Relaxed surfaces of ZnGeGa2As4 (I-42m)

Miller indices refer to the conventional cell with roughly a = 5.7 Å, c = 11.3 Å. A slab's termination, or an adsorbate's site, needn't be the most stable one. Unless it was free, the lattice is the bulk crystal's, which may come from another functional.

A (102) slab (24 As, 12 Ga, 6 Ge and 6 Zn atoms), relaxed in r2SCAN:
48
Lattice="5.6712 0 0 0 15.9841 0 0 0 23.9453" pbc="T T F"
As 4.128 2.028 6.662
As 4.255 6.026 6.683
As 4.226 9.933 6.823
As 4.115 13.939 6.798
Zn 5.321 0.023 7.347
Ga 5.334 3.95 7.404
Ge 5.38 7.934 7.478
Ga 5.383 12.001 7.479
Ga 2.999 1.956 8.825
Zn 2.959 5.954 8.853
Ga 2.897 9.976 8.94
Ge 2.936 13.997 8.917
As 1.505 15.974 8.935
As 1.531 3.962 8.976
As 1.522 7.945 9.032
As 1.529 11.991 9.047
As 4.333 1.974 10.926
As 4.348 5.944 10.911
Ge 0.104 3.952 10.982
As 4.329 9.959 10.956
Zn 0.074 11.97 11.039
As 4.323 13.967 10.953
Ga 0.104 15.958 10.968
Ga 0.073 7.956 11.056
Zn 2.909 1.946 12.906
Ga 2.909 5.959 12.889
As 1.494 3.956 12.989
As 1.512 7.971 13.035
Ge 2.94 9.963 12.964
As 1.498 11.942 13.019
Ga 2.94 13.941 12.977
As 1.487 15.932 12.993
As 4.365 1.924 14.899
As 4.357 5.971 14.913
Ga 0.062 3.939 15.005
As 4.367 9.954 14.97
As 4.341 13.926 15.011
Ge 0.1 15.903 15.029
Zn 0.123 7.961 15.093
Ga 0.163 11.96 15.121
Ga 2.547 1.914 16.466
Ge 2.544 5.981 16.467
Ga 2.499 9.965 16.541
Zn 2.486 13.893 16.598
As 1.39 3.982 17.123
As 1.279 15.961 17.148
As 1.419 7.89 17.262
As 1.293 11.888 17.284

A (211) slab (20 As, 10 Ga, 5 Ge and 5 Zn atoms), relaxed in r2SCAN with the first 14 atoms held:
40
Lattice="6.9132 0 0 -0.0652 10.5883 0 0 0 25.9957" pbc="T T F"
As 2.28 2.268 10.994
Ga 3.391 8.31 11.3
As 1.076 9.064 11.603
Ge 2.261 4.528 11.919
As 6.873 5.284 12.228
Ga 1.13 0.745 12.537
As 5.728 1.495 12.849
Zn 6.848 7.551 13.156
As 4.541 8.314 13.468
Ga 5.717 3.768 13.774
As 3.402 4.522 14.077
Ge 4.522 10.574 14.393
As 2.286 0.742 14.702
Ga 3.391 6.791 15.011
As 2.154 3.753 7.114
Ge 4.01 2.476 7.719
As 0.944 10.562 7.695
Ga 3.353 0.086 8.127
As 6.727 6.864 8.242
Zn 1.937 5.745 8.501
Ga 1.084 2.212 8.768
As 5.761 3.118 9.187
Ge 0.093 8.989 9.369
As 4.69 9.776 9.827
Ga 5.802 5.443 9.999
As 3.433 6.043 10.379
Zn 4.608 1.509 10.707
As 1.097 7.584 15.203
Zn 2.374 2.974 15.75
As 0.039 3.809 15.956
Ga 1.13 9.738 16.358
As 5.706 0.059 16.586
Ge 0.073 6.126 16.81
Ga 5.29 2.464 17.092
As 4.7 6.862 17.128
Zn 4.048 9.147 17.685
As 3.213 2.92 18.124
Ga 3.168 5.313 18.125
As 1.864 9.134 18.646
As 1.282 6.683 18.895

A (110) slab (12 As, 6 Ga, 3 Ge and 3 Zn atoms), relaxed in r2SCAN with the first 8 atoms held:
24
Lattice="6.9132 0 0 -2.2609 6.533 0 0 0 23.9704" pbc="T T F"
Ge 0 0 10.98
As 0.019 2.441 10.98
Zn 2.326 3.267 10.98
As 2.351 5.716 10.98
Ga 3.457 0 12.985
As 3.467 2.454 12.99
Ga -1.13 3.267 12.985
As -1.12 5.721 12.98
As -0.083 2.58 6.765
As 2.187 5.768 6.765
Zn 6.578 0.239 7.408
Ge 2.006 3.494 7.423
Ga -1.09 3.259 8.921
Ga 1.216 6.497 8.921
As 3.502 2.429 8.954
As -1.109 5.713 8.995
As 0.029 2.401 14.983
Ge 2.312 3.277 15.004
As 2.393 5.72 14.983
Zn -2.156 6.459 15.131
Ga 3.079 0.152 16.548
Ga 5.516 3.573 16.548
As 3.336 2.547 17.098
As -1.24 5.806 17.363

A (103) slab (32 As, 16 Ga, 8 Ge and 8 Zn atoms), relaxed in r2SCAN:
64
Lattice="5.6712 0 0 0 20.4035 0 0 0 26.4617" pbc="T T F"
As 4.246 5.065 7.123
Ge 5.004 2.781 7.514
As 2.167 14.537 7.738
As 3.963 9.019 7.906
As 1.381 18.871 7.931
Ga 5.3 6.991 8.155
Ga 2.701 16.843 8.378
Zn 2.61 0.407 8.736
As 1.474 2.637 8.705
Zn 5.151 10.896 8.829
As 4.04 13.201 8.926
Ga 2.837 4.658 9.111
Ga 0.262 14.715 9.433
As 1.454 6.645 9.675
As 4.563 16.728 9.88
Ge 2.793 8.672 10.014
Ge 0.197 18.749 10.067
As 4.388 0.282 10.403
As 1.372 10.66 10.454
Ga 0.08 2.306 10.75
Ga 2.902 12.566 11.005
As 4.274 4.271 11.101
As 1.476 14.451 11.522
Zn 5.636 6.248 11.592
Zn 2.988 16.38 11.775
As 4.215 8.227 11.997
As 1.57 18.366 12.065
Ga 2.995 20.324 12.416
Ga 0.021 10.136 12.465
As 1.515 1.888 12.699
Ge 2.869 3.879 13.048
As 4.28 12.075 12.96
Ge 0.033 14.027 13.413
As 1.445 5.831 13.501
As 4.351 16.019 13.763
Ga 2.857 7.771 13.997
Ga 0.159 17.986 14.046
As 4.406 19.944 14.397
As 1.38 9.679 14.465
Zn 0.152 1.527 14.687
As 4.312 3.456 14.939
Zn 2.8 11.658 14.869
As 1.439 13.635 15.361
Ga 0.066 5.34 15.457
Ga 2.916 15.6 15.711
As 4.208 7.247 16.008
As 1.552 17.624 16.059
Ge 5.629 9.234 16.448
Ge 3.033 19.561 16.395
As 1.727 1.178 16.581
As 4.29 11.261 16.787
Ga 3.097 3.191 17.029
Ga 0.001 13.248 17.35
As 1.204 4.706 17.535
Zn 2.316 7.01 17.633
Zn 5.446 17.5 17.725
As 4.309 15.27 17.757
Ga 5.537 1.064 18.083
Ga 2.464 10.915 18.307
As 4.216 19.439 18.531
As 1.127 8.888 18.555
As 5.003 3.369 18.723
Ge 2.169 15.126 18.948
As 1.41 12.841 19.339

A (103) slab (16 As, 8 Ga, 4 Ge and 4 Zn atoms), relaxed in r2SCAN with the first 12 atoms held:
32
Lattice="5.6712 0 0 -2.8356 10.2017 0 0 0 26.0745" pbc="T T F"
Ga 0 2.298 10.883
As 4.25 4.259 11.282
Zn 0 6.217 11.666
As -1.421 8.175 12.049
Ga 0 10.135 12.448
As 1.421 1.9 12.844
Ge 2.836 3.852 13.231
As 1.421 5.805 13.618
Ga 2.836 7.771 14.013
As 1.414 9.731 14.413
Zn 0 1.488 14.796
As 4.25 3.446 15.179
As 4.182 5.011 7.223
Ge -0.722 2.742 7.616
As -1.641 8.939 7.931
Ga -0.355 6.903 8.209
Zn 2.519 0.541 8.816
As 1.386 2.708 8.853
Ga 2.835 4.644 9.272
As 1.469 6.622 9.751
Ge 2.877 8.598 10.052
As 4.266 0.322 10.48
Ga 0.041 5.342 15.6
As -1.442 7.317 16.04
Ge 0.018 9.311 16.417
As 1.605 1.166 16.676
Ga 2.968 3.206 17.228
As 1.13 4.785 17.729
Zn 2.372 7.219 17.703
Ga -0.266 1.012 18.158
As 1.205 9.171 18.552
As -0.755 3.318 18.881

A (312) slab (24 As, 12 Ga, 6 Ge and 6 Zn atoms), relaxed in r2SCAN with the first 16 atoms held:
48
Lattice="6.9132 0 0 -2.3914 15.3312 0 0 0 22.9157" pbc="T T F"
Zn 4.587 0.686 10.388
Ga 5.717 4.519 10.388
Ge -0.065 8.352 10.388
Ga 1.065 12.184 10.388
As 2.28 1.389 10.819
As 3.402 5.209 10.817
As 4.547 9.048 10.815
As -1.251 12.879 10.808
Ge 2.261 3.47 12.096
Ga 3.391 7.303 12.096
Zn 4.522 11.136 12.096
Ga -1.261 14.968 12.096
As 5.728 0.327 12.526
As -0.04 4.166 12.524
As 1.076 7.998 12.517
As 2.215 11.839 12.528
As 3.223 7.433 6.987
As 4.276 11.293 7.113
As 2.172 3.472 7.175
As -1.42 15.008 7.167
Ge 4.047 2.101 7.43
Ga 0.933 15.056 7.573
Zn -0.508 10.612 7.657
Ga 5.232 6.812 7.783
Zn 2.545 5.492 8.518
Ga 1.132 1.713 8.617
Ga 3.547 9.385 8.564
Ge 4.616 13.233 8.61
As 5.748 2.461 9.079
As 0.133 6.229 9.133
As 1.197 10.035 9.127
As 2.3 13.881 9.135
Ge 2.179 13.859 13.84
Ga 5.9 2.416 13.91
Ga 1.203 10.115 13.88
Zn -0.119 6.203 13.959
As 3.531 3.099 14.15
As -1.17 10.57 14.179
As 4.43 7.05 14.307
As -0.168 14.637 14.307
Ga -1.613 12.76 14.94
Ga 2.891 5.295 15.045
Zn 1.864 1.624 15.12
Ge 4.574 9.131 15.84
As 2.409 10.486 16.006
As 3.092 12.905 15.958
As 0.037 2.793 16.107
As 0.759 5.214 16.087

A (323) slab (32 As, 16 Ga, 8 Ge and 8 Zn atoms), relaxed in r2SCAN with the first 24 atoms held:
64
Lattice="10.5885 0 0 -4.471 11.7905 0 0 0 25.3624" pbc="T T F"
As 2.297 5.62 10.599
Zn 1.519 3.304 10.776
As -1.489 6.885 10.95
Ga 8.332 4.562 11.139
As 5.326 8.129 11.322
Ge 4.556 5.819 11.502
As 1.545 9.402 11.685
Ga 0.781 7.077 11.864
As -2.217 10.651 12.049
Zn -2.995 8.335 12.227
As 9.057 0.126 12.401
Ga 3.818 9.593 12.59
As 5.284 1.37 12.773
Ge 0.043 10.851 12.952
As 1.502 2.643 13.135
Ga 0.738 0.318 13.315
As 8.329 3.892 13.5
Zn 7.551 1.576 13.678
As 4.544 5.157 13.852
Ga 3.776 2.834 14.04
As 0.77 6.402 14.224
Ge 0 4.092 14.403
As 7.577 7.675 14.586
Ga 6.813 5.35 14.766
As 4.012 5.039 6.839
As 0.378 6.471 7.24
As 7.312 7.388 7.284
Ge 2.705 3.39 7.868
Ga 0.355 4.229 8.094
Zn 6.001 5.553 8.129
As -0.489 9.938 8.228
Ga 2.646 6.525 8.314
Ga 5.993 9.079 8.319
As -4.201 11.446 8.479
Ge -1.252 7.678 8.614
As 6.991 0.702 8.856
As 3.778 8.613 9.138
Zn 1.637 10.293 9.396
As 3.203 1.843 9.614
Ga -2.023 11.253 9.588
Ge 9.144 0.663 9.935
As -0.758 3.065 9.9
Ga 5.527 1.961 10.335
As 6.093 4.375 10.261
As 3.894 8.811 15.008
Zn 3.009 6.493 15.281
As 0.07 10.117 15.35
Ga -0.808 7.764 15.637
As -3.721 11.388 15.732
Ga 2.425 10.51 15.804
Ge 6.15 9.03 15.975
Zn 3.056 0.001 16.206
As 7.479 1.006 16.158
As 3.888 2.205 16.449
Ga 9.821 1.274 16.53
As 0.052 3.567 16.843
As 6.797 4.471 17.097
Ga 2.483 3.989 17.212
Zn -1.587 5.279 17.571
Ge 5.999 2.241 17.818
As 2.94 6.23 17.797
Ga 5.348 6.234 17.794
As -1.423 7.607 18.047
As 6.728 8.24 18.234

A (114) slab (20 As, 10 Ga, 5 Ge and 5 Zn atoms), relaxed in r2SCAN with the first 16 atoms held:
40
Lattice="8.0202 0 0 4.0101 9.7997 0 0 0 24.3245" pbc="T T F"
As 2 2.431 10.441
As 6.02 2.431 10.441
Ga 6.015 9.777 10.435
Ga 10.025 9.777 10.435
Zn 4.01 3.236 11.588
Ge 8.02 3.236 11.588
As 4.01 5.686 11.579
As 8.02 5.677 11.585
Ga 6.015 6.495 12.74
Ga 10.025 6.495 12.74
As 6.02 8.949 12.746
As 10.02 8.949 12.746
As 4.01 2.396 13.889
As 8.02 2.404 13.883
Zn 4.01 9.754 13.892
Ge 8.02 9.754 13.892
As 8.02 2.647 6.596
Ge 8.02 9.735 6.955
As 4.01 2.181 7.642
Zn 8.02 0.611 7.667
As 5.98 5.801 7.887
As 10.061 5.801 7.887
Ga 1.798 3.395 8.109
Ga 6.222 3.395 8.109
Ge 4.01 6.311 9.199
Zn 8.02 6.327 9.177
As 8.02 8.897 9.297
As 4.01 8.806 9.376
Ga 1.952 3.21 15.087
Ga 6.068 3.21 15.087
As 5.921 5.671 15.073
As 10.119 5.671 15.073
Zn 8.02 6.597 15.753
As 4.01 8.657 16.146
As 8.02 9.036 16.274
Ge 4.01 6.183 16.619
Ga 1.81 0.28 16.798
Ga 6.211 0.28 16.798
As 1.263 2.518 17.416
As 6.758 2.518 17.416
